Relaxed point defects in HfP2S6 (P42/m)

Each is one defect in a periodic cell, named by the atoms that it adds and removes. Nearby atoms may have rearranged, and its site needn't be the most stable one. Unless it was free, the lattice is the bulk crystal's, which may come from another functional.

S in place of one Hf atom (Hf7P16S49, charge -5, atomic moments summing to 0.6 μB), loosely relaxed in r2SCAN+rVV10:
72
Lattice="-13.3493 0 0 0 -13.3493 0 -6.6746 -6.6746 9.5046" pbc="T T T"
P -11.13 -12.804 0.002
P -11.059 -6.326 0.024
P -8.982 -7.053 0.079
S -7.794 -5.419 0.101
S -5.608 -7.719 0.206
P -4.277 -6.088 0.367
S -4.638 -11.985 1.643
S -11.081 -11.69 1.603
S -1.959 -8.311 1.582
S -2.296 -1.617 1.597
S -8.772 -1.339 1.606
S -11.417 -5.287 1.694
S -8.805 -8.075 1.788
S -5.074 -4.948 1.903
Hf -6.711 -13.344 2.287
Hf -13.502 -6.763 2.259
Hf -6.757 -6.622 2.417
S -13.449 -12.969 2.517
S -5.297 -15.35 2.926
S -5.313 -8.695 3.049
S -14.704 -4.613 2.992
S -14.566 -11.463 3.085
S -8.09 -11.31 3.051
S -11.987 -8.718 3.053
S -8.281 -4.619 3.11
S -11.678 -15.548 3.265
S -7.862 -14.379 4.63
P -6.27 -15.628 4.656
S -5.387 -12.267 4.696
P -7.027 -11.093 4.746
S -14.647 -7.756 4.695
P -7.14 -4.37 4.73
P -13.692 -4.325 4.74
P -12.805 -15.589 4.84
P -6.323 -8.971 4.76
P -13.004 -8.943 4.772
S -7.959 -7.776 4.769
S -12.167 -5.661 4.796
S -5.573 -5.662 4.82
P -13.59 -11.088 4.956
S -14.45 -14.443 5.101
S -11.923 -12.121 5.173
S -5.059 -15.365 6.236
S -14.853 -4.635 6.372
S -8.149 -4.631 6.431
S -8.036 -11.413 6.455
S -5.312 -8.724 6.466
S -11.955 -8.607 6.45
S -11.839 -15.395 6.64
S -14.777 -11.299 6.554
Hf -6.574 -13.445 7.117
Hf -13.406 -6.597 7.084
Hf -6.756 -6.656 7.171
Hf -13.212 -13.327 7.306
S -8.181 -15.127 7.68
S -15.445 -7.993 7.725
S -11.359 -18.613 7.773
S -18.098 -18.482 7.774
S -17.931 -11.958 7.824
S -8.726 -8.217 7.765
S -15.338 -14.744 7.897
S -11.314 -11.823 8.068
S -7.998 -18.816 9.198
P -9.055 -14.038 9.262
S -18.915 -7.807 9.346
P -11.071 -19.714 9.434
S -14.419 -18.724 9.447
S -7.76 -12.383 9.398
S -12.425 -7.885 9.445
P -15.728 -6.935 9.421
S -18.85 -14.674 9.458
P -9.01 -7.209 9.497

S in place of one P atom (Hf8P15S49, charge +3), relaxed in r2SCAN+rVV10:
72
Lattice="-13.3493 0 0 0 -13.3493 0 -6.6746 -6.6746 9.5046" pbc="T T T"
P -4.406 -12.842 0.009
S -0.752 -12.448 0.003
S -10.826 -11.054 0.01
S -12.288 -7.977 0.018
P -8.94 -7.158 0.001
P -11.034 -6.375 0.007
P -4.364 -6.387 0.002
S -7.711 -5.545 0.001
S -12.771 -0.696 0.001
S -5.557 -1.16 0.066
S -4.614 -11.813 1.712
S -8.68 -8.202 1.7
S -1.998 -8.187 1.695
S -4.608 -5.359 1.713
S -11.273 -5.339 1.706
S -8.74 -1.283 1.718
S -11.46 -11.616 1.794
S -2.202 -1.414 1.769
Hf -6.652 -6.772 2.327
Hf -13.346 -6.721 2.342
Hf -13.452 -13.384 2.51
Hf -6.532 -13.31 2.515
S -14.687 -4.626 2.949
S -5.293 -15.449 3.033
S -11.908 -15.343 2.974
S -8 -4.685 3.006
S -14.854 -11.334 3.103
S -8.057 -11.337 3.101
S -11.873 -8.687 3.138
S -5.179 -8.728 3.105
P -12.914 -15.64 4.709
S -14.563 -14.448 4.743
S -12.101 -12.28 4.657
S -14.597 -7.707 4.725
P -13.697 -4.388 4.668
P -7.048 -4.424 4.749
P -6.303 -15.656 4.764
S -7.891 -14.4 4.76
S -5.382 -12.31 4.758
P -13.738 -11.08 4.767
P -7.006 -11.088 4.801
P -13.001 -8.957 4.774
P -6.234 -8.983 4.785
S -7.878 -7.786 4.754
S -12.084 -5.622 4.759
S -5.411 -5.624 4.873
S -14.789 -4.617 6.347
S -11.87 -15.401 6.397
S -5.21 -15.378 6.418
S -8.181 -4.685 6.4
S -14.709 -11.363 6.497
S -8.026 -11.317 6.506
S -12.034 -8.731 6.526
S -5.243 -8.701 6.532
Hf -6.765 -6.726 6.997
Hf -13.293 -6.577 6.986
Hf -13.33 -13.432 7.175
Hf -6.675 -13.392 7.159
S -18.138 -18.29 7.731
S -8.886 -8.09 7.732
S -11.306 -18.522 7.791
S -15.354 -14.874 7.806
S -8.681 -14.861 7.79
S -17.95 -12.025 7.804
S -11.294 -12.018 7.806
S -15.431 -8.011 7.779
S -14.354 -18.698 9.423
S -12.267 -14.678 9.502
P -8.932 -13.83 9.494
S -7.712 -12.209 9.492
P -9.083 -7.189 9.503
P -15.176 -7.124 9.485

S in place of one P atom (Hf8P15S49, charge -1), loosely relaxed in r2SCAN+rVV10:
72
Lattice="-13.3493 0 0 0 -13.3493 0 -6.6746 -6.6746 9.5046" pbc="T T T"
S -7.44 -12.058 0.002
S -10.505 -11.595 0.005
S -5.604 -7.951 0.002
S -12.286 -7.936 0.004
P -2.266 -7.069 0.003
P -11.056 -6.33 0
P -4.382 -6.336 0.011
S -7.709 -5.467 0.001
S -1.051 -5.451 0
P -8.998 -0.028 0.001
S -8.911 -14.434 1.701
S -4.576 -12.015 1.715
S -11.494 -11.63 1.74
S -8.705 -8.108 1.698
S -2.006 -8.109 1.704
S -11.293 -5.294 1.705
S -4.616 -5.319 1.726
S -2.063 -1.487 1.699
Hf -13.252 -13.47 2.057
Hf -6.67 -13.338 2.368
Hf -13.343 -6.676 2.394
Hf -6.66 -6.729 2.415
S -14.675 -11.395 2.979
S -8.052 -11.275 3.035
S -11.947 -2.112 2.967
S -5.361 -2.099 2.988
S -11.911 -8.651 3.122
S -5.174 -8.717 3.113
S -14.75 -4.651 3.07
S -8.063 -4.688 3.093
P -6.333 -15.663 4.737
P -12.932 -15.633 4.714
S -7.938 -14.423 4.739
S -5.442 -12.32 4.743
P -13.697 -11.135 4.7
P -7.027 -11.058 4.743
S -7.884 -7.776 4.686
S -14.551 -14.447 4.808
S -12.048 -12.295 4.78
P -13.012 -8.991 4.77
P -6.263 -8.961 4.787
S -14.613 -7.745 4.774
S -12.112 -5.649 4.76
S -5.385 -5.635 4.768
P -7.024 -4.457 4.81
P -13.694 -4.381 4.761
S -11.846 -15.385 6.39
S -5.231 -15.319 6.382
S -14.757 -11.368 6.404
S -8.083 -11.327 6.434
S -12.036 -8.773 6.516
S -5.282 -8.787 6.534
S -8.019 -4.712 6.521
S -14.722 -4.596 6.468
Hf -13.324 -13.389 7.088
Hf -6.676 -13.354 7.109
Hf -13.349 -6.667 7.134
Hf -6.574 -6.777 7.425
S -11.262 -18.682 7.794
S -18.148 -18.311 7.76
S -15.38 -14.77 7.789
S -8.695 -14.778 7.801
S -17.982 -11.967 7.802
S -11.294 -11.978 7.81
S -8.734 -8.158 7.791
S -15.594 -7.753 7.8
P -11.075 -19.726 9.503
S -7.862 -18.822 9.499
P -15.615 -13.743 9.499
S -12.33 -7.974 9.502
S -18.943 -7.763 9.498
P -9.004 -7.154 9.497

S in place of one P atom (Hf8P15S49, charge -3), loosely relaxed in r2SCAN+rVV10:
72
Lattice="-13.3493 0 0 0 -13.3493 0 -6.6746 -6.6746 9.5046" pbc="T T T"
S -5.57 -7.878 0.031
S -12.229 -7.767 0.018
S -7.655 -5.379 0.018
S -1.029 -5.349 0.023
P -8.918 -6.957 0.065
P -4.333 -6.273 0.053
P -11.005 -6.161 0.113
S -11.821 -11.229 0.46
S -8.793 -1.672 1.52
Hf -13.073 -13.31 1.574
S -1.95 -8.08 1.646
S -4.697 -12.176 1.718
S -1.953 -1.474 1.658
S -8.674 -8.01 1.759
S -4.535 -5.295 1.797
S -10.848 -12.293 1.904
S -11.264 -5.203 1.852
Hf -6.915 -13.616 2.102
Hf -6.588 -6.697 2.421
Hf -13.326 -6.629 2.448
S -14.5 -11.408 2.89
S -5.227 -15.382 3.038
S -12.051 -15.309 3.017
S -7.841 -11.34 2.955
S -11.908 -8.683 3.043
S -5.165 -8.729 3.031
S -14.786 -4.635 3.115
S -7.907 -4.621 3.065
P -6.255 -15.583 4.744
P -13.036 -15.541 4.742
S -7.866 -14.372 4.652
P -13.641 -11.155 4.674
P -6.919 -11.096 4.721
P -12.986 -9.002 4.724
P -6.212 -8.974 4.735
S -14.592 -7.753 4.671
S -7.798 -7.718 4.704
S -12.155 -5.613 4.783
P -6.95 -4.375 4.824
P -13.731 -4.338 4.812
S -5.322 -5.588 4.905
S -14.673 -14.432 4.995
S -11.997 -12.237 5.03
S -5.271 -12.204 5.006
S -14.836 -11.357 6.298
S -8.095 -11.32 6.35
S -11.907 -15.342 6.418
S -11.991 -8.721 6.435
S -5.207 -8.743 6.441
S -8.07 -4.662 6.443
S -5.24 -15.285 6.46
S -14.771 -4.602 6.513
Hf -13.334 -13.303 7.111
Hf -6.54 -13.181 7.148
Hf -13.513 -6.753 7.191
Hf -6.57 -6.724 7.276
S -8.622 -14.636 7.746
S -15.43 -8.171 7.706
S -8.764 -8.187 7.695
S -11.37 -18.74 7.837
S -15.412 -14.661 7.867
S -11.288 -11.884 7.89
S -17.915 -11.76 7.943
S -18.095 -18.406 7.978
S -7.98 -18.874 9.339
S -18.984 -7.975 9.277
S -12.402 -8.084 9.444
P -9.07 -7.258 9.44
P -16.063 -7.088 9.402
P -11.148 -19.828 9.504
S -14.471 -18.973 9.475
P -8.888 -13.667 9.482

S in place of one P atom (Hf8P15S49, charge +2, atomic moments summing to 0.7 μB), loosely relaxed in r2SCAN+rVV10:
72
Lattice="-13.3493 0 0 0 -13.3493 0 -6.6746 -6.6746 9.5046" pbc="T T T"
P -4.364 -12.921 0.007
S -12.292 -7.952 0.002
S -5.605 -7.948 0.001
P -2.273 -7.089 -0.001
P -11.057 -6.344 0.001
P -4.379 -6.327 0.002
S -5.568 -1.206 0.028
P -2.387 -0.597 0
P -8.803 -0.023 0.002
S -8.841 -14.408 1.696
S -4.529 -11.9 1.721
S -8.698 -8.152 1.696
S -2.027 -8.121 1.706
S -11.289 -5.308 1.703
S -4.636 -5.294 1.706
S -11.404 -11.839 1.839
S -2.175 -1.482 1.777
Hf -6.667 -6.731 2.333
Hf -6.593 -13.292 2.425
Hf -13.347 -6.7 2.354
Hf -13.409 -13.43 2.51
S -11.878 -15.38 3.02
S -5.338 -15.434 3.023
S -8.042 -4.666 3.01
S -14.699 -4.628 3.017
S -14.848 -11.373 3.08
S -8.037 -11.278 3.077
S -11.925 -8.716 3.087
S -5.191 -8.709 3.067
P -12.9 -15.655 4.741
S -7.926 -14.384 4.75
S -12.111 -12.276 4.674
S -5.394 -12.327 4.739
P -13.756 -11.079 4.746
S -7.871 -7.798 4.744
P -13.676 -4.399 4.724
P -6.345 -15.644 4.754
S -14.548 -14.46 4.756
P -6.992 -11.082 4.777
P -13.011 -8.953 4.759
P -6.219 -8.986 4.762
S -14.6 -7.702 4.758
S -12.073 -5.64 4.766
S -5.44 -5.611 4.837
P -7.086 -4.415 4.755
S -11.872 -15.38 6.436
S -5.257 -15.404 6.427
S -8.192 -4.715 6.41
S -14.731 -4.601 6.419
S -14.731 -11.34 6.481
S -8.023 -11.307 6.479
S -12.023 -8.75 6.499
S -5.2 -8.707 6.484
Hf -6.735 -6.758 6.989
Hf -13.281 -6.605 7.074
Hf -13.343 -13.396 7.168
Hf -6.674 -13.381 7.153
S -18.088 -18.513 7.66
S -8.859 -8.165 7.73
S -11.209 -18.592 7.785
S -15.373 -14.827 7.801
S -8.707 -14.802 7.801
S -17.967 -11.989 7.799
S -11.31 -11.968 7.801
S -15.507 -7.761 7.833
S -7.407 -19.202 9.501
S -14.053 -18.638 9.491
S -17.256 -18.331 9.501
P -15.629 -13.785 9.5
S -14.399 -12.173 9.498
S -7.72 -12.151 9.503
S -19.471 -7.489 9.5

S in place of one P atom (Hf8P15S49, charge -2, atomic moments summing to 0.6 μB), loosely relaxed in r2SCAN+rVV10:
72
Lattice="-13.3493 0 0 0 -13.3493 0 -6.6746 -6.6746 9.5046" pbc="T T T"
P -4.471 -13.204 0.009
S -5.564 -7.921 0.012
S -12.23 -7.74 0.016
P -8.928 -6.981 0.027
S -7.652 -5.413 0.014
S -1.04 -5.323 0.037
P -4.343 -6.297 0.055
P -10.992 -6.147 0.137
S -11.849 -11.111 0.532
S -8.883 -1.72 1.477
S -1.934 -8.085 1.629
S -1.841 -1.504 1.634
Hf -13.032 -13.226 1.681
S -4.739 -12.218 1.722
S -8.692 -8.085 1.689
S -4.561 -5.339 1.809
S -11.236 -5.222 1.893
S -10.831 -12.164 1.963
Hf -6.928 -13.658 2.13
Hf -6.624 -6.77 2.362
Hf -13.324 -6.629 2.443
S -14.53 -11.398 2.899
S -7.806 -11.351 2.934
S -5.22 -15.381 3.042
S -12.021 -15.306 3.003
S -11.898 -8.679 3.054
S -5.139 -8.727 3.06
S -7.858 -4.65 3.055
S -14.784 -4.644 3.117
S -7.945 -14.43 4.501
S -7.823 -7.71 4.628
P -6.298 -15.575 4.723
P -13.021 -15.545 4.727
P -13.643 -11.158 4.685
P -6.923 -11.102 4.726
P -12.981 -9.009 4.722
P -6.244 -8.963 4.728
S -14.595 -7.768 4.679
S -12.159 -5.635 4.807
P -6.944 -4.382 4.837
P -13.723 -4.342 4.804
S -14.663 -14.442 4.963
S -12.008 -12.261 5.011
S -5.284 -12.216 5.04
S -5.294 -5.557 5.022
S -14.829 -11.36 6.308
S -8.123 -11.339 6.333
S -11.9 -15.355 6.408
S -8.106 -4.661 6.432
S -5.323 -15.249 6.457
S -12.006 -8.74 6.45
S -5.282 -8.732 6.468
S -14.76 -4.596 6.512
Hf -13.335 -13.332 7.101
Hf -13.509 -6.754 7.148
Hf -6.507 -13.103 7.216
Hf -6.522 -6.615 7.271
S -15.545 -8.149 7.623
S -8.589 -14.607 7.728
S -8.643 -8.173 7.7
S -15.449 -14.659 7.813
S -11.389 -18.774 7.854
S -11.3 -11.898 7.898
S -18.126 -18.26 8.044
S -17.893 -11.687 8.003
S -18.705 -7.83 9.301
S -7.928 -18.877 9.37
S -12.431 -8.115 9.441
P -9.014 -7.267 9.442
P -16.085 -7.218 9.369
S -14.584 -19.041 9.462
P -8.881 -13.66 9.47
